Relaxed surfaces of FeCo2Au3O6 (C2/m)

Miller indices refer to the conventional cell with roughly a = 5.1 Å, b = 8.8 Å, c = 6.3 Å, beta = 105.6°. A slab's termination, or an adsorbate's site, needn't be the most stable one. Unless it was free, the lattice is the bulk crystal's, which may come from another functional.

A (13-1) slab (30 Au, 20 Co, 10 Fe and 60 O atoms), relaxed in r2SCAN+U:
120
Lattice="6.9852 0 0 -0.4595 16.0227 0 0 0 25.2287" pbc="T T F"
O 6.382 1.39 7.149
O 2.66 9.401 7.149
O 5.156 4.12 7.208
O 3.975 6.669 7.207
O 1.434 12.131 7.208
O 0.253 14.681 7.207
Au 2.15 5.882 7.62
Au 5.413 13.893 7.62
Au 4.622 0.537 7.674
Co 6.802 3.209 7.664
Au 3.399 3.259 7.717
Au 0.9 8.548 7.674
Co 3.08 11.22 7.664
Au -0.324 11.27 7.717
Fe 0.952 0.504 7.771
Co 5.557 5.847 7.761
Fe 4.215 8.515 7.771
Co 1.834 13.858 7.761
O 0.326 5.08 8.112
O 3.589 13.092 8.112
O 1.596 2.393 8.236
O 6.09 7.694 8.218
O 4.859 10.404 8.236
O 2.368 15.705 8.218
O 5.229 5.747 9.641
O 1.507 13.758 9.641
O 0.761 0.358 9.728
O 6.514 2.96 9.741
O 4.024 8.37 9.728
O 2.791 10.971 9.741
Fe -0.01 4.831 10.104
Co 5.71 7.534 10.148
Fe 3.253 12.843 10.104
Co 1.988 15.546 10.148
Co 1.209 2.185 10.164
Au 4.701 2.159 10.18
Au 3.458 4.85 10.173
Au 2.197 7.536 10.201
Au 0.979 10.17 10.18
Co 4.472 10.196 10.164
Au -0.265 12.861 10.173
Au 5.46 15.548 10.201
O 2.878 1.336 10.637
O 6.141 9.348 10.637
O 1.695 3.969 10.739
O 0.386 6.73 10.724
O 4.958 11.98 10.739
O 3.649 14.741 10.724
O 0.775 2.043 12.047
O 5.314 7.281 12.027
O 4.038 10.055 12.047
O 1.591 15.292 12.027
O 6.566 4.681 12.123
O 2.843 12.693 12.123
Fe 2.482 1.155 12.614
Au 5.974 1.155 12.614
Co 1.242 3.832 12.62
Au 4.742 3.85 12.645
Co -0.001 6.489 12.609
Au 3.484 6.472 12.584
Au 2.252 9.166 12.614
Fe 5.744 9.166 12.614
Co 4.505 11.844 12.62
Au 1.019 11.861 12.645
Au -0.238 14.483 12.584
Co 3.262 14.5 12.609
O 1.66 5.64 13.106
O 4.923 13.651 13.106
O 4.188 0.267 13.182
O 2.912 3.04 13.202
O 0.466 8.278 13.182
O 6.175 11.052 13.202
O 0.855 3.592 14.504
O 6.531 6.352 14.489
O 4.118 11.603 14.504
O 2.808 14.364 14.489
O 2.085 0.974 14.592
O 5.348 8.985 14.592
Au 0.262 0.151 15.049
Au 6.029 2.785 15.027
Au 3.525 8.162 15.049
Au 2.306 10.796 15.027
Co 3.754 0.125 15.065
Co 2.516 2.787 15.081
Fe 1.25 5.49 15.124
Au 4.768 5.471 15.055
Co 0.031 8.137 15.065
Co 5.779 10.798 15.081
Au 1.046 13.483 15.055
Fe 4.513 13.501 15.124
O 4.202 1.952 15.5
O 1.712 7.362 15.488
O 0.48 9.963 15.5
O 4.975 15.373 15.488
O 2.997 4.574 15.588
O 6.26 12.586 15.588
O 2.136 2.627 17.011
O 6.63 7.929 16.992
O 5.399 10.639 17.011
O 2.907 15.94 16.992
O 0.915 5.241 17.116
O 4.178 13.252 17.116
Fe 4.011 1.806 17.458
Co 2.669 4.474 17.467
Au 4.827 7.063 17.512
Fe 0.289 9.818 17.458
Co 5.932 12.486 17.467
Au 1.105 15.074 17.512
Au 0.341 1.773 17.555
Au 6.076 4.44 17.609
Co 1.424 7.113 17.565
Au 3.604 9.785 17.555
Au 2.353 12.451 17.609
Co 4.687 15.124 17.565
O 4.251 3.652 18.021
O 3.07 6.202 18.021
O 0.529 11.663 18.021
O 6.333 14.213 18.021
O 5.566 0.92 18.08
O 1.844 8.932 18.08

A (100) slab (18 Au, 12 Co, 6 Fe and 36 O atoms), relaxed in r2SCAN+U:
72
Lattice="6.3352 0 0 0 8.8352 0 0 0 27.6814" pbc="T T F"
O 6.216 1.56 7.193
O 6.216 7.275 7.193
O 6.178 4.418 7.272
Au 1.879 1.518 7.669
Au 1.837 4.418 7.665
Au 1.879 7.317 7.669
Fe 5.254 0 7.768
Co 5.108 2.958 7.771
Co 5.108 5.877 7.771
O 3.87 4.418 8.115
O 3.877 1.495 8.214
O 3.877 7.34 8.214
O 5.469 2.893 9.64
O 5.469 5.942 9.64
O 5.474 0 9.721
Co 4.298 1.465 10.149
Fe 4.242 4.418 10.14
Co 4.298 7.371 10.149
Au 1.157 0 10.17
Au 1.129 2.915 10.174
Au 1.129 5.921 10.174
O 3.16 0 10.638
O 3.112 2.881 10.735
O 3.112 5.954 10.735
O 4.772 1.53 12.022
O 4.772 7.305 12.022
O 4.738 4.418 12.115
Fe 3.601 0 12.619
Au 0.428 1.499 12.619
Co 3.597 2.946 12.61
Au 0.421 4.418 12.612
Co 3.597 5.89 12.61
Au 0.428 7.336 12.619
O 2.444 4.418 13.099
O 2.422 1.528 13.206
O 2.422 7.307 13.206
O 4.09 2.89 14.476
O 4.09 5.945 14.476
O 4.068 0 14.582
Au 6.091 0 15.067
Co 2.915 1.472 15.071
Au 6.084 2.919 15.062
Fe 2.909 4.418 15.062
Au 6.084 5.916 15.062
Co 2.915 7.363 15.071
O 1.773 0 15.564
O 1.74 2.888 15.659
O 1.74 5.947 15.659
O 3.399 1.537 16.946
O 3.399 7.298 16.946
O 3.349 4.418 17.046
Fe 2.266 0 17.538
Au 5.379 1.503 17.509
Co 2.212 2.952 17.532
Au 5.351 4.418 17.512
Co 2.212 5.883 17.532
Au 5.379 7.332 17.509
O 1.038 1.524 18.038
O 1.035 4.418 17.958
O 1.038 7.312 18.038
O 2.627 2.92 19.468
O 2.627 5.915 19.468
O 2.636 0 19.559
Co 1.392 1.457 19.91
Fe 1.249 4.418 19.91
Co 1.392 7.378 19.91
Au 4.662 0 20.024
Au 4.624 2.899 20.014
Au 4.624 5.936 20.014
O 0.324 0 20.409
O 0.287 2.855 20.485
O 0.287 5.98 20.485

A (010) slab (12 Au, 8 Co, 4 Fe and 24 O atoms), relaxed in r2SCAN+U:
48
Lattice="5.1 0 0 -1.7011 6.1025 0 0 0 30.5327" pbc="T T F"
O 1.589 1.05 7.135
O 1.81 5.052 7.135
Co 0 0 7.205
Au 1.699 3.051 7.197
Fe 2.55 0 8.455
O 4.247 1.029 8.737
Au -0.851 3.051 8.711
O -0.848 5.074 8.737
Co 0 0 10.131
O 1.674 0.978 10.168
Au 1.699 3.051 10.174
O 1.725 5.124 10.168
O 4.211 0.98 11.55
O -0.812 5.123 11.55
Co 2.55 0 11.565
Au -0.851 3.051 11.579
Fe 0 0 13.054
O 1.767 0.981 13.062
Au 1.699 3.051 13.065
O 1.632 5.122 13.062
Co 2.55 0 14.527
O 4.216 0.979 14.59
Au -0.851 3.051 14.565
O -0.817 5.124 14.59
O 1.666 0.979 15.943
O 1.733 5.124 15.943
Co 0 0 16.005
Au 1.699 3.051 15.967
Fe 2.55 0 17.479
O 4.317 0.981 17.47
Au -0.851 3.051 17.467
O -0.918 5.122 17.47
Co 0 0 18.967
O 1.661 0.98 18.983
Au 1.699 3.051 18.954
O 1.738 5.123 18.983
Co 2.55 0 20.401
O 4.224 0.978 20.364
Au -0.851 3.051 20.359
O -0.825 5.124 20.364
O 1.697 1.029 21.795
Au 1.699 3.051 21.822
O 1.702 5.074 21.795
Fe 0 0 22.077
Co 2.55 0 23.328
Au -0.851 3.051 23.335
O 4.139 1.05 23.397
O -0.74 5.052 23.397
